Relaxed point defects in MoWTe4 (P-6m2)

Each is one defect in a periodic cell, named by the atoms that it adds and removes. Nearby atoms may have rearranged, and its site needn't be the most stable one. Unless it was free, the lattice is the bulk crystal's, which may come from another functional.

One Te vacancy (Mo9Te35W9, charge -2), relaxed in r2SCAN+rVV10:
53
Lattice="10.6213 0 0 5.3106 9.1983 0 0 0 14.1953" pbc="T T T"
Mo 7.069 2.046 0.026
Mo 5.299 5.087 0.03
Mo 8.847 5.092 0.035
Mo 10.602 8.095 0.008
Mo 14.177 8.16 0.021
Te 5.13 1.025 1.726
Te 8.998 1.058 1.747
Te 3.461 4.068 1.836
Te 7.065 4.061 1.828
Te 10.701 4.07 1.837
Te 5.398 7.224 1.768
Te 8.806 7.208 1.811
Te 12.405 7.174 1.806
Te 3.527 2.04 5.298
Te 7.076 2.037 5.289
Te 10.629 2.037 5.293
Te 5.307 5.109 5.288
Te 8.847 5.106 5.293
Te 12.388 5.111 5.296
Te 7.079 8.183 5.298
Te 10.616 8.177 5.287
Te 14.164 8.177 5.291
W 1.769 1.027 7.109
W 5.31 1.023 7.089
W 8.855 1.029 7.09
W 3.542 4.093 7.091
W 7.076 4.085 7.088
W 10.623 4.085 7.09
W 5.314 7.153 7.09
W 8.856 7.157 7.09
W 12.391 7.163 7.088
Te 3.544 2.047 8.894
Te 7.076 2.038 8.892
Te 10.613 2.046 8.898
Te 5.309 5.106 8.89
Te 8.845 5.104 8.884
Te 12.387 5.113 8.886
Te 7.08 8.167 8.891
Te 10.62 8.177 8.891
Te 14.162 8.177 8.888
Te 1.758 0.962 12.275
Te 3.538 4.081 12.414
Te 7.071 4.062 12.442
Te 10.615 4.096 12.411
Te 5.323 7.131 12.415
Te 8.873 7.091 12.379
Te 12.41 7.185 12.396
Te 5.212 1.052 12.509
Te 8.918 1.068 12.484
Mo 7.151 8.169 14.083
Mo 3.237 2.098 14.189
Mo 10.851 2.115 14.163
Mo 12.394 5.135 14.192

One Te vacancy (Mo9Te35W9, charge -1, atomic moments summing to 0.9 μB), loosely relaxed in r2SCAN+rVV10:
53
Lattice="10.6213 0 0 5.3106 9.1983 0 0 0 14.1953" pbc="T T T"
Mo 7.081 2.057 0.03
Mo 5.302 5.096 0.033
Mo 8.856 5.103 0.032
Mo 12.382 5.099 0.004
Mo 10.592 8.171 0.014
Mo 14.173 8.181 0.021
Te 5.199 1.037 1.774
Te 8.972 1.054 1.77
Te 3.474 4.026 1.807
Te 10.683 4.037 1.825
Te 7.079 4.086 1.83
Te 5.365 7.218 1.785
Te 8.812 7.217 1.808
Te 12.393 7.164 1.792
Te 3.527 2.038 5.299
Te 7.077 2.04 5.292
Te 10.627 2.038 5.298
Te 5.306 5.109 5.292
Te 8.849 5.109 5.295
Te 12.389 5.11 5.295
Te 7.078 8.184 5.301
Te 10.616 8.177 5.29
Te 14.162 8.177 5.292
W 1.769 1.026 7.108
W 5.311 1.024 7.089
W 8.854 1.027 7.089
W 3.542 4.091 7.09
W 7.079 4.089 7.088
W 10.624 4.088 7.09
W 5.312 7.155 7.09
W 8.854 7.158 7.09
W 12.391 7.161 7.088
Te 3.544 2.046 8.89
Te 7.077 2.041 8.887
Te 10.612 2.045 8.893
Te 5.308 5.107 8.887
Te 8.847 5.106 8.882
Te 12.389 5.112 8.885
Te 7.079 8.168 8.89
Te 10.62 8.176 8.888
Te 14.159 8.176 8.885
Te 1.76 0.987 12.296
Te 8.886 1.055 12.445
Te 3.541 4.062 12.426
Te 7.078 4.083 12.442
Te 10.612 4.091 12.399
Te 5.307 7.137 12.41
Te 8.859 7.125 12.389
Te 12.394 7.172 12.422
Te 5.269 1.059 12.456
Mo 10.77 2.075 14.144
Mo 7.112 8.197 14.118
Mo 3.359 2.01 14.175

One W vacancy (Mo9Te36W8, charge -4, atomic moments summing to 1.6 μB), relaxed in r2SCAN+rVV10:
53
Lattice="10.6213 0 0 5.3106 9.1983 0 0 0 14.1953" pbc="T T T"
Te 1.769 1.015 1.775
Te 5.309 1.019 1.803
Te 8.86 1.019 1.812
Te 3.539 4.076 1.809
Te 7.091 4.083 1.76
Te 10.626 4.088 1.815
Te 12.4 7.15 1.778
Te 5.32 7.156 1.814
Te 8.857 7.151 1.816
Te 5.332 5.067 5.147
Te 7.034 2.081 5.193
Te 8.778 5.1 5.245
Te 10.639 8.152 5.288
Te 10.621 2.075 5.371
Te 12.377 5.08 5.352
Te 7.118 8.156 5.355
Te 14.252 8.218 5.409
Te 3.469 2.002 5.494
W 5.468 0.993 7.095
W 8.707 1.197 7.093
W 6.991 4.073 7.095
W 3.709 4.229 7.094
W 10.457 4.164 7.098
W 5.403 6.91 7.094
W 8.919 7.067 7.092
W 12.381 7.159 7.095
Te 3.471 2.009 8.695
Te 10.611 2.085 8.838
Te 12.378 5.081 8.837
Te 7.115 8.171 8.814
Te 14.252 8.221 8.777
Te 8.776 5.106 8.945
Te 10.637 8.153 8.902
Te 7.037 2.079 8.998
Te 5.335 5.068 9.042
Te 1.769 1.015 12.411
Te 5.305 1.02 12.372
Te 8.862 1.019 12.365
Te 3.541 4.078 12.379
Te 7.088 4.09 12.422
Te 10.623 4.084 12.363
Te 5.318 7.155 12.372
Te 8.86 7.153 12.365
Te 12.401 7.151 12.405
Mo 3.564 2.048 14.189
Mo 7.086 2.005 14.184
Mo 10.587 2.061 14.19
Mo 5.287 5.122 14.193
Mo 8.886 5.125 14.188
Mo 12.388 5.079 14.188
Mo 7.088 8.129 14.187
Mo 10.603 8.179 14.189
Mo 14.186 8.183 14.189

One W vacancy (Mo9Te36W8, charge -2, atomic moments summing to 1.7 μB), loosely relaxed in r2SCAN+rVV10:
53
Lattice="10.6213 0 0 5.3106 9.1983 0 0 0 14.1953" pbc="T T T"
Mo 10.624 2.043 0.001
Mo 5.307 5.116 -0.001
Te 1.777 1.02 1.798
Te 5.312 1.018 1.79
Te 8.863 1.022 1.801
Te 3.541 4.084 1.793
Te 7.092 4.088 1.776
Te 10.632 4.093 1.801
Te 5.325 7.16 1.805
Te 8.858 7.159 1.8
Te 12.406 7.159 1.799
Te 7.037 2.076 5.153
Te 5.335 5.06 5.183
Te 8.773 5.09 5.238
Te 10.586 2.127 5.331
Te 12.38 5.12 5.3
Te 10.603 8.16 5.31
Te 7.12 8.173 5.418
Te 14.242 8.206 5.401
Te 3.431 1.989 5.551
W 5.503 1.017 7.094
W 8.688 1.189 7.075
W 7.018 4.03 7.093
W 10.511 4.207 7.074
W 3.627 4.25 7.087
W 5.398 6.938 7.103
W 8.896 7.012 7.116
W 12.366 7.147 7.092
Te 3.431 1.973 8.617
Te 10.661 2.062 8.726
Te 14.238 8.218 8.778
Te 8.796 5.048 8.95
Te 12.372 5.11 8.874
Te 7.137 8.086 8.89
Te 10.618 8.163 8.889
Te 7.059 2.073 9.021
Te 5.328 5.044 9.01
Te 1.775 1.023 12.39
Te 5.311 1.02 12.393
Te 8.866 1.024 12.387
Te 3.542 4.087 12.397
Te 7.089 4.093 12.412
Te 10.631 4.086 12.389
Te 5.321 7.159 12.387
Te 8.863 7.157 12.386
Te 12.408 7.159 12.389
Mo 3.539 2.037 14.191
Mo 7.087 2.03 14.19
Mo 8.867 5.115 14.191
Mo 12.394 5.114 14.19
Mo 7.086 8.169 14.188
Mo 10.63 8.169 14.192
Mo 14.175 8.177 14.193

One W vacancy (Mo9Te36W8, charge -3, atomic moments summing to 2.4 μB), loosely relaxed in r2SCAN+rVV10:
53
Lattice="10.6213 0 0 5.3106 9.1983 0 0 0 14.1953" pbc="T T T"
Te 1.769 1.018 1.785
Te 5.31 1.018 1.798
Te 8.859 1.02 1.804
Te 3.539 4.078 1.801
Te 7.088 4.083 1.77
Te 10.625 4.08 1.806
Te 5.317 7.156 1.808
Te 8.851 7.153 1.809
Te 12.4 7.15 1.783
Te 7.063 2.074 5.202
Te 5.332 5.065 5.179
Te 8.813 5.066 5.255
Te 12.381 5.086 5.341
Te 7.123 8.108 5.278
Te 10.625 8.166 5.295
Te 10.659 2.047 5.411
Te 14.242 8.225 5.402
Te 3.499 2.008 5.451
W 5.454 1.02 7.088
W 8.728 1.187 7.107
W 7.015 4.069 7.094
W 3.66 4.194 7.093
W 10.5 4.165 7.12
W 5.395 6.944 7.087
W 8.895 7.047 7.065
W 12.376 7.161 7.093
Te 3.481 2.009 8.728
Te 7.102 8.178 8.797
Te 14.246 8.211 8.787
Te 10.58 2.118 8.915
Te 8.782 5.117 8.931
Te 12.392 5.1 8.861
Te 10.606 8.168 8.869
Te 7.04 2.077 8.992
Te 5.329 5.067 9
Te 1.77 1.018 12.397
Te 5.306 1.019 12.383
Te 8.858 1.02 12.372
Te 3.54 4.081 12.387
Te 7.086 4.091 12.416
Te 10.621 4.085 12.373
Te 5.316 7.156 12.377
Te 8.853 7.157 12.378
Te 12.398 7.154 12.401
Mo 3.55 2.043 14.19
Mo 7.084 2.015 14.186
Mo 10.601 2.049 14.187
Mo 5.293 5.118 14.193
Mo 8.875 5.118 14.19
Mo 12.387 5.089 14.189
Mo 7.08 8.149 14.189
Mo 10.609 8.174 14.191
Mo 14.178 8.181 14.189

One W vacancy (Mo9Te36W8, charge -5, atomic moments summing to 0.9 μB), relaxed in r2SCAN+rVV10:
53
Lattice="10.6213 0 0 5.3106 9.1983 0 0 0 14.1953" pbc="T T T"
Mo 5.259 5.123 -0.001
Te 7.085 4.08 1.745
Te 12.391 7.145 1.74
Te 1.762 1.015 1.752
Te 5.3 1.03 1.827
Te 8.854 1.021 1.835
Te 3.543 4.064 1.837
Te 10.614 4.084 1.836
Te 8.849 7.149 1.835
Te 5.313 7.153 1.827
Te 5.339 5.076 5.144
Te 7.036 2.078 5.206
Te 8.788 5.108 5.246
Te 7.115 8.163 5.333
Te 10.649 8.157 5.284
Te 10.625 2.061 5.358
Te 12.385 5.064 5.361
Te 14.252 8.219 5.405
Te 3.491 2.016 5.452
W 5.456 0.991 7.1
W 8.722 1.196 7.09
W 6.995 4.086 7.091
W 10.449 4.149 7.098
W 3.733 4.209 7.089
W 5.411 6.914 7.089
W 8.923 7.087 7.083
W 12.386 7.157 7.092
Te 3.511 2.021 8.758
Te 10.615 2.077 8.85
Te 12.388 5.064 8.82
Te 7.108 8.191 8.803
Te 14.255 8.218 8.772
Te 8.779 5.122 8.935
Te 10.645 8.151 8.903
Te 7.047 2.079 8.98
Te 5.34 5.075 9.035
Te 1.762 1.015 12.438
Te 5.297 1.032 12.352
Te 8.856 1.024 12.351
Te 3.543 4.067 12.357
Te 7.083 4.088 12.442
Te 10.61 4.081 12.352
Te 8.852 7.15 12.356
Te 12.392 7.147 12.446
Te 5.309 7.154 12.365
Mo 7.082 1.982 14.187
Mo 3.589 2.069 14.191
Mo 10.548 2.079 14.194
Mo 12.388 5.021 14.192
Mo 8.9 5.135 14.192
Mo 7.085 8.095 14.191
Mo 10.557 8.211 14.192
Mo 14.209 8.21 14.192

One W vacancy (Mo9Te36W8, charge -1, atomic moments summing to 2.4 μB), relaxed in r2SCAN+rVV10:
53
Lattice="10.6213 0 0 5.3106 9.1983 0 0 0 14.1953" pbc="T T T"
Te 1.773 1.021 1.794
Te 5.309 1.018 1.79
Te 8.86 1.02 1.794
Te 3.538 4.084 1.792
Te 7.085 4.085 1.774
Te 10.629 4.087 1.794
Te 5.315 7.159 1.798
Te 8.856 7.156 1.794
Te 12.399 7.157 1.796
Te 7.065 2.086 5.143
Te 5.341 5.054 5.163
Te 8.787 5.061 5.219
Te 12.379 5.114 5.299
Te 10.607 8.161 5.31
Te 10.642 2.065 5.45
Te 7.108 8.153 5.413
Te 14.221 8.205 5.388
Te 3.492 2.007 5.57
W 5.547 1.023 7.091
W 8.667 1.163 7.095
W 7.035 4.041 7.093
W 10.514 4.223 7.094
W 3.64 4.283 7.094
W 5.355 6.929 7.09
W 8.895 6.982 7.092
W 12.371 7.141 7.093
Te 3.489 2.013 8.614
Te 10.635 2.067 8.744
Te 7.11 8.157 8.765
Te 14.221 8.204 8.798
Te 12.38 5.114 8.887
Te 10.608 8.161 8.876
Te 7.058 2.085 9.044
Te 5.344 5.059 9.022
Te 8.786 5.062 8.966
Te 1.774 1.021 12.389
Te 5.307 1.018 12.392
Te 8.86 1.02 12.388
Te 3.539 4.086 12.395
Te 7.083 4.09 12.413
Te 10.627 4.088 12.392
Te 5.315 7.158 12.39
Te 8.856 7.156 12.391
Te 12.399 7.156 12.39
Mo 3.536 2.038 14.19
Mo 7.082 2.027 14.188
Mo 10.622 2.04 14.19
Mo 5.301 5.114 14.193
Mo 8.86 5.111 14.191
Mo 12.39 5.11 14.191
Mo 7.081 8.171 14.19
Mo 10.623 8.169 14.19
Mo 14.165 8.173 14.19

One Mo vacancy (Mo8Te36W9, charge -4, atomic moments summing to 1.6 μB), relaxed in r2SCAN+rVV10:
53
Lattice="10.6213 0 0 5.3106 9.1983 0 0 0 14.1953" pbc="T T T"
Mo 6.99 2.07 -0.001
Mo 8.782 5.181 0.011
Mo 12.302 5.311 0.005
Te 8.979 1.098 1.637
Te 1.765 0.992 1.725
Te 3.453 4.05 1.702
Te 5.316 7.196 1.734
Te 7.05 4.109 1.803
Te 10.585 4.12 1.784
Te 8.907 7.161 1.845
Te 5.352 0.995 1.863
Te 12.375 7.203 1.907
Te 3.528 2.045 5.263
Te 7.079 2.043 5.275
Te 10.622 2.048 5.323
Te 5.299 5.112 5.319
Te 8.843 5.11 5.262
Te 12.38 5.104 5.26
Te 7.074 8.176 5.262
Te 10.609 8.179 5.337
Te 14.158 8.186 5.272
W 1.813 0.998 7.092
W 8.819 1.011 7.093
W 5.301 1.079 7.095
W 3.498 4.07 7.091
W 7.11 4.074 7.091
W 10.615 4.144 7.092
W 8.799 7.129 7.092
W 12.428 7.127 7.088
W 5.311 7.2 7.092
Te 10.613 8.174 8.849
Te 3.527 2.046 8.923
Te 7.083 2.043 8.913
Te 10.623 2.048 8.862
Te 5.299 5.11 8.865
Te 8.841 5.107 8.919
Te 12.382 5.105 8.917
Te 7.077 8.177 8.923
Te 14.156 8.182 8.908
Te 5.356 0.993 12.325
Te 8.92 7.135 12.347
Te 12.368 7.191 12.287
Te 1.803 0.962 12.406
Te 7.059 4.11 12.398
Te 5.313 7.19 12.449
Te 8.964 1.088 12.542
Te 3.45 4.054 12.491
Te 10.59 4.069 12.475
Mo 3.657 1.903 14.189
Mo 5.304 5.109 14.193
Mo 7.238 8.097 14.18
Mo 14.015 8.106 14.191
Mo 10.685 8.173 14.194

One Mo vacancy (Mo8Te36W9, charge -2, atomic moments summing to 1.8 μB), relaxed in r2SCAN+rVV10:
53
Lattice="10.6213 0 0 5.3106 9.1983 0 0 0 14.1953" pbc="T T T"
Mo 7.018 2.095 0.001
Mo 8.741 5.196 0.002
Mo 12.282 5.252 0.002
Te 9.06 1.153 1.577
Te 1.773 0.945 1.699
Te 3.444 4.044 1.711
Te 7.043 4.108 1.811
Te 10.535 4.143 1.775
Te 5.314 7.169 1.753
Te 5.363 0.997 1.857
Te 8.914 7.156 1.857
Te 12.377 7.199 1.867
Te 3.528 2.043 5.285
Te 7.076 2.047 5.295
Te 10.617 2.047 5.3
Te 5.292 5.109 5.299
Te 8.84 5.109 5.289
Te 12.378 5.108 5.285
Te 7.07 8.176 5.288
Te 10.612 8.179 5.314
Te 14.156 8.182 5.291
W 1.776 1.021 7.093
W 5.302 1.044 7.095
W 8.848 1.026 7.093
W 3.521 4.084 7.094
W 7.077 4.094 7.093
W 10.614 4.104 7.094
W 8.831 7.148 7.093
W 12.399 7.148 7.093
W 5.304 7.164 7.093
Te 3.527 2.043 8.904
Te 7.079 2.047 8.892
Te 10.617 2.046 8.887
Te 5.292 5.109 8.887
Te 8.839 5.108 8.898
Te 12.378 5.107 8.901
Te 7.071 8.175 8.898
Te 10.613 8.175 8.875
Te 14.156 8.18 8.894
Te 5.377 0.999 12.328
Te 8.92 7.146 12.331
Te 12.375 7.193 12.322
Te 1.803 0.926 12.446
Te 7.047 4.106 12.385
Te 5.312 7.166 12.432
Te 3.443 4.05 12.476
Te 10.535 4.113 12.458
Te 9.061 1.143 12.605
Mo 3.654 1.906 14.185
Mo 5.296 5.099 14.192
Mo 7.228 8.055 14.187
Mo 14.08 8.119 14.189
Mo 10.66 8.188 14.191

One Mo vacancy (Mo8Te36W9, charge -3, atomic moments summing to 0.9 μB), loosely relaxed in r2SCAN+rVV10:
53
Lattice="10.6213 0 0 5.3106 9.1983 0 0 0 14.1953" pbc="T T T"
Te 9.051 1.14 1.55
Te 1.779 0.951 1.722
Te 3.445 4.046 1.696
Te 10.568 4.119 1.737
Te 5.321 7.167 1.749
Te 7.061 4.109 1.794
Te 5.362 0.993 1.878
Te 8.927 7.158 1.855
Te 12.38 7.214 1.907
Te 3.523 2.043 5.28
Te 7.072 2.047 5.295
Te 10.613 2.047 5.3
Te 5.287 5.108 5.296
Te 8.835 5.107 5.283
Te 12.372 5.106 5.282
Te 7.066 8.173 5.283
Te 10.604 8.177 5.317
Te 14.156 8.181 5.29
W 1.776 1.018 7.092
W 5.295 1.048 7.096
W 8.842 1.025 7.094
W 3.515 4.082 7.094
W 7.073 4.094 7.093
W 10.607 4.107 7.096
W 8.821 7.142 7.094
W 12.398 7.146 7.091
W 5.303 7.161 7.095
Te 3.521 2.043 8.909
Te 7.076 2.047 8.895
Te 10.614 2.045 8.887
Te 5.287 5.107 8.892
Te 8.832 5.107 8.906
Te 12.374 5.107 8.904
Te 7.068 8.175 8.903
Te 10.607 8.173 8.872
Te 14.154 8.179 8.894
Te 5.361 0.994 12.309
Te 8.924 7.162 12.334
Te 12.376 7.208 12.28
Te 7.06 4.108 12.391
Te 5.324 7.167 12.44
Te 1.785 0.949 12.454
Te 3.444 4.045 12.493
Te 10.566 4.113 12.457
Te 9.051 1.132 12.638
Mo 3.665 1.889 14.192
Mo 6.981 2.072 14.192
Mo 5.305 5.099 14.191
Mo 8.776 5.201 14.189
Mo 12.296 5.319 14.192
Mo 7.233 8.068 14.194
Mo 14.044 8.082 14.191
Mo 10.691 8.191 14.191

One Mo vacancy (Mo8Te36W9, charge -5, atomic moments summing to 0.9 μB), loosely relaxed in r2SCAN+rVV10:
53
Lattice="10.6213 0 0 5.3106 9.1983 0 0 0 14.1953" pbc="T T T"
Mo 8.783 5.153 0.007
Mo 13.995 8.099 0.006
Mo 10.686 8.174 -0.001
Te 8.919 1.058 1.695
Te 3.443 4.045 1.691
Te 5.307 7.198 1.738
Te 1.766 0.994 1.75
Te 7.042 4.108 1.801
Te 10.589 4.084 1.776
Te 8.905 7.145 1.833
Te 5.353 0.993 1.864
Te 12.358 7.18 1.908
Te 7.089 2.033 5.236
Te 3.537 2.051 5.228
Te 8.852 5.118 5.225
Te 12.392 5.11 5.24
Te 7.09 8.18 5.224
Te 14.152 8.202 5.228
Te 10.631 2.054 5.392
Te 5.317 5.127 5.395
Te 10.615 8.186 5.39
W 1.901 0.954 7.089
W 8.751 0.968 7.091
W 5.303 1.151 7.094
W 3.448 4.029 7.09
W 7.201 4.021 7.09
W 10.616 4.239 7.092
W 8.75 7.1 7.089
W 12.493 7.107 7.088
W 5.312 7.314 7.09
Te 10.632 2.053 8.788
Te 5.317 5.124 8.784
Te 10.618 8.179 8.791
Te 7.093 2.033 8.949
Te 12.396 5.11 8.941
Te 14.153 8.198 8.95
Te 3.533 2.048 8.955
Te 8.849 5.117 8.951
Te 7.093 8.181 8.955
Te 5.354 0.993 12.33
Te 12.364 7.192 12.286
Te 1.786 0.977 12.41
Te 7.049 4.108 12.393
Te 8.912 7.133 12.359
Te 8.935 1.073 12.519
Te 3.445 4.046 12.496
Te 10.594 4.063 12.45
Te 5.303 7.199 12.459
Mo 3.654 1.886 14.191
Mo 6.981 2.071 14.192
Mo 5.3 5.112 14.193
Mo 12.283 5.308 14.19
Mo 7.229 8.108 14.188

One Mo vacancy (Mo8Te36W9, charge -1, atomic moments summing to 2.4 μB), relaxed in r2SCAN+rVV10:
53
Lattice="10.6213 0 0 5.3106 9.1983 0 0 0 14.1953" pbc="T T T"
Te 8.962 1.085 1.532
Te 1.752 0.993 1.656
Te 3.483 4.06 1.705
Te 10.585 4.098 1.69
Te 7.085 4.098 1.792
Te 5.322 7.148 1.786
Te 5.337 0.988 1.907
Te 8.916 7.185 1.857
Te 12.371 7.201 1.892
Te 3.527 2.047 5.293
Te 7.077 2.048 5.299
Te 10.613 2.046 5.296
Te 5.296 5.109 5.297
Te 8.84 5.11 5.296
Te 12.381 5.108 5.292
Te 7.07 8.178 5.295
Te 10.614 8.181 5.314
Te 14.157 8.182 5.297
W 1.766 1.027 7.094
W 5.304 1.041 7.096
W 8.851 1.03 7.094
W 3.529 4.091 7.095
W 7.074 4.096 7.095
W 10.616 4.096 7.094
W 5.306 7.158 7.094
W 8.838 7.155 7.094
W 12.397 7.152 7.094
Te 3.526 2.046 8.897
Te 7.079 2.048 8.891
Te 10.614 2.046 8.892
Te 5.296 5.109 8.892
Te 8.84 5.11 8.893
Te 12.38 5.108 8.896
Te 7.07 8.177 8.892
Te 10.615 8.177 8.876
Te 14.157 8.18 8.891
Te 5.343 0.99 12.28
Te 8.916 7.188 12.33
Te 12.368 7.2 12.294
Te 7.084 4.097 12.395
Te 5.323 7.149 12.399
Te 1.75 0.995 12.531
Te 3.483 4.061 12.48
Te 10.582 4.102 12.493
Te 8.965 1.083 12.655
Mo 3.69 1.91 14.19
Mo 6.92 2.06 14.193
Mo 5.336 5.118 14.191
Mo 8.787 5.241 14.19
Mo 12.33 5.294 14.191
Mo 7.182 8.046 14.191
Mo 14.097 8.029 14.189
Mo 10.665 8.214 14.191

One interstitial Te atom (Mo9Te37W9, charge -2), relaxed in r2SCAN+rVV10:
55
Lattice="10.6213 0 0 5.3106 9.1983 0 0 0 14.1953" pbc="T T T"
Te 1.873 1.071 1.515
Te 8.763 1.073 1.521
Te 5.32 7.049 1.521
Te 5.326 1.053 1.584
Te 3.582 4.069 1.589
Te 7.065 4.071 1.586
Te 10.628 4.057 1.637
Te 8.839 7.159 1.635
Te 12.411 7.155 1.633
Te 0.004 0.002 3.525
Te 3.531 2.046 5.468
Te 7.092 2.04 5.466
Te 5.308 5.136 5.465
Te 8.865 5.123 5.501
Te 12.355 5.126 5.506
Te 10.608 8.147 5.509
Te 10.614 2.153 5.581
Te 7.176 8.125 5.581
Te 14.063 8.127 5.576
W 1.791 1.04 7.293
W 5.32 1.023 7.259
W 8.836 1.029 7.297
W 3.537 4.111 7.258
W 7.087 4.1 7.262
W 5.309 7.158 7.293
W 10.605 4.173 7.371
W 8.909 7.105 7.376
W 12.331 7.128 7.366
Te 3.562 2.065 9.042
Te 5.308 5.109 9.046
Te 7.065 2.056 9.052
Te 10.618 2.054 9.068
Te 8.812 5.089 9.137
Te 12.414 5.099 9.124
Te 7.084 8.179 9.071
Te 10.618 8.214 9.124
Te 14.152 8.175 9.078
Te 1.779 1.021 12.215
Te 5.315 0.98 12.174
Te 8.855 1.019 12.218
Te 3.519 4.098 12.173
Te 7.122 4.11 12.169
Te 5.316 7.148 12.224
Te 8.875 7.14 12.248
Te 10.629 4.094 12.252
Te 12.371 7.131 12.258
Mo 3.6 2.069 13.916
Mo 7.031 2.082 13.906
Mo 5.323 5.034 13.913
Mo 10.624 2.041 13.996
Mo 8.855 5.101 14.037
Mo 12.396 5.089 14.042
Mo 7.098 8.166 13.992
Mo 10.617 8.17 14.042
Mo 14.148 8.163 13.997

One interstitial Te atom (Mo9Te37W9, charge -1, atomic moments summing to 0.8 μB), relaxed in r2SCAN+rVV10:
55
Lattice="10.6213 0 0 5.3106 9.1983 0 0 0 14.1953" pbc="T T T"
Te 8.873 1.026 1.528
Te 1.958 1.056 1.506
Te 5.396 7.008 1.522
Te 5.377 1.037 1.603
Te 10.685 4.049 1.649
Te 3.632 4.057 1.592
Te 7.12 4.055 1.611
Te 8.896 7.141 1.64
Te 12.464 7.136 1.644
Te 0.007 0.003 3.53
Te 3.476 2.064 5.453
Te 7.036 2.058 5.463
Te 5.248 5.145 5.451
Te 8.809 5.14 5.475
Te 12.301 5.14 5.504
Te 10.556 8.164 5.49
Te 10.54 2.194 5.579
Te 13.979 8.142 5.581
Te 7.074 8.167 5.582
W 5.26 1.034 7.247
W 7.035 4.128 7.249
W 8.784 1.044 7.295
W 1.723 1.086 7.282
W 3.491 4.119 7.252
W 8.842 7.126 7.334
W 5.224 7.163 7.284
W 10.542 4.198 7.364
W 12.265 7.141 7.36
Te 3.512 2.075 9.038
Te 7.011 2.074 9.037
Te 5.259 5.12 9.041
Te 7.019 8.202 9.042
Te 10.559 2.081 9.071
Te 8.755 5.127 9.125
Te 12.364 5.109 9.114
Te 10.544 8.223 9.108
Te 14.087 8.188 9.081
Te 1.844 1.008 12.212
Te 5.392 0.974 12.191
Te 8.921 0.994 12.245
Te 3.566 4.091 12.182
Te 7.176 4.068 12.183
Te 5.377 7.121 12.218
Te 10.675 4.081 12.256
Te 8.928 7.121 12.258
Te 12.422 7.123 12.263
Mo 3.665 2.058 13.923
Mo 5.383 5.011 13.923
Mo 10.708 2.034 14.006
Mo 7.105 2.056 13.954
Mo 8.906 5.076 14.049
Mo 12.44 5.08 14.047
Mo 7.153 8.149 13.994
Mo 14.218 8.117 14.01
Mo 10.673 8.161 14.051

One interstitial W atom (Mo9Te36W10, charge +4), loosely relaxed in r2SCAN+rVV10:
55
Lattice="10.6213 0 0 5.3106 9.1983 0 0 0 14.1953" pbc="T T T"
Mo 3.542 2.034 0.006
Mo 7.05 2.052 0.017
Mo 5.307 5.074 0.016
Mo 14.145 8.165 0.001
Te 1.722 1.023 1.73
Te 8.898 1.087 1.731
Te 5.371 7.144 1.741
Te 5.302 1.013 1.803
Te 3.526 4.08 1.799
Te 7.093 4.09 1.822
Te 10.631 4.113 1.785
Te 8.87 7.156 1.793
Te 12.389 7.158 1.786
W 15.905 9.172 3.489
Te 3.542 2.038 5.31
Te 7.065 2.043 5.304
Te 10.588 2 5.35
Te 5.307 5.087 5.314
Te 8.845 5.106 5.276
Te 12.409 5.114 5.289
Te 10.63 8.19 5.287
Te 7.014 8.158 5.361
Te 14.226 8.19 5.389
W 1.805 1.043 7.128
W 5.312 1.013 7.119
W 3.53 4.08 7.116
W 7.097 4.086 7.108
W 10.635 4.118 7.079
W 8.885 7.152 7.078
W 12.369 7.151 7.092
W 8.791 1.068 7.157
W 5.32 7.079 7.173
Te 3.538 2.038 8.935
Te 10.62 2.069 8.9
Te 8.868 5.116 8.892
Te 12.374 5.116 8.905
Te 7.107 8.161 8.906
Te 10.617 8.158 8.91
Te 14.141 8.166 8.913
Te 7.047 2.056 8.953
Te 5.307 5.056 8.952
Te 10.629 4.141 12.343
Te 8.885 7.147 12.347
Te 1.788 1.029 12.358
Te 5.313 1.037 12.388
Te 8.835 1.034 12.391
Te 3.555 4.078 12.393
Te 7.074 4.083 12.397
Te 5.315 7.134 12.399
Te 12.412 7.171 12.375
Mo 10.63 2.117 14.119
Mo 7.144 8.149 14.14
Mo 8.842 5.112 14.185
Mo 12.401 5.115 14.178
Mo 10.62 8.186 14.178

One interstitial W atom (Mo9Te36W10, charge +2), relaxed in r2SCAN+rVV10:
55
Lattice="10.6213 0 0 5.3106 9.1983 0 0 0 14.1953" pbc="T T T"
Te 1.774 1.023 1.776
Te 5.317 1.021 1.769
Te 8.858 1.024 1.779
Te 3.542 4.096 1.769
Te 7.092 4.096 1.767
Te 10.628 4.094 1.781
Te 5.315 7.161 1.778
Te 8.859 7.16 1.781
Te 12.395 7.159 1.784
Te 3.619 2.09 5.089
Te 6.984 2.106 5.121
Te 5.311 4.978 5.128
Te 8.824 5.088 5.232
Te 10.609 2.1 5.284
Te 12.403 5.083 5.291
Te 7.123 8.128 5.285
Te 14.123 8.147 5.293
Te 10.611 8.199 5.317
W 0.016 0.009 7.077
W 5.286 1.146 7.079
W 2.161 1.245 7.076
W 8.482 1.241 7.08
W 3.603 4.012 7.076
W 7.063 4.068 7.079
W 10.581 4.15 7.077
W 5.315 6.723 7.076
W 8.875 7.075 7.079
W 12.363 7.118 7.077
Te 10.611 8.199 8.84
Te 10.61 2.1 8.87
Te 8.825 5.086 8.926
Te 12.404 5.084 8.862
Te 7.124 8.132 8.871
Te 14.123 8.144 8.862
Te 6.982 2.104 9.037
Te 5.311 4.979 9.028
Te 3.617 2.09 9.064
Te 1.773 1.026 12.391
Te 5.317 1.022 12.398
Te 8.858 1.025 12.39
Te 3.541 4.097 12.4
Te 7.092 4.097 12.401
Te 10.628 4.094 12.387
Te 5.315 7.162 12.387
Te 8.859 7.159 12.384
Te 12.396 7.159 12.382
Mo 3.539 2.043 14.181
Mo 7.086 2.042 14.182
Mo 10.621 2.047 14.183
Mo 5.312 5.116 14.181
Mo 8.86 5.116 14.181
Mo 12.387 5.117 14.181
Mo 7.084 8.173 14.18
Mo 10.625 8.17 14.18
Mo 14.161 8.175 14.181
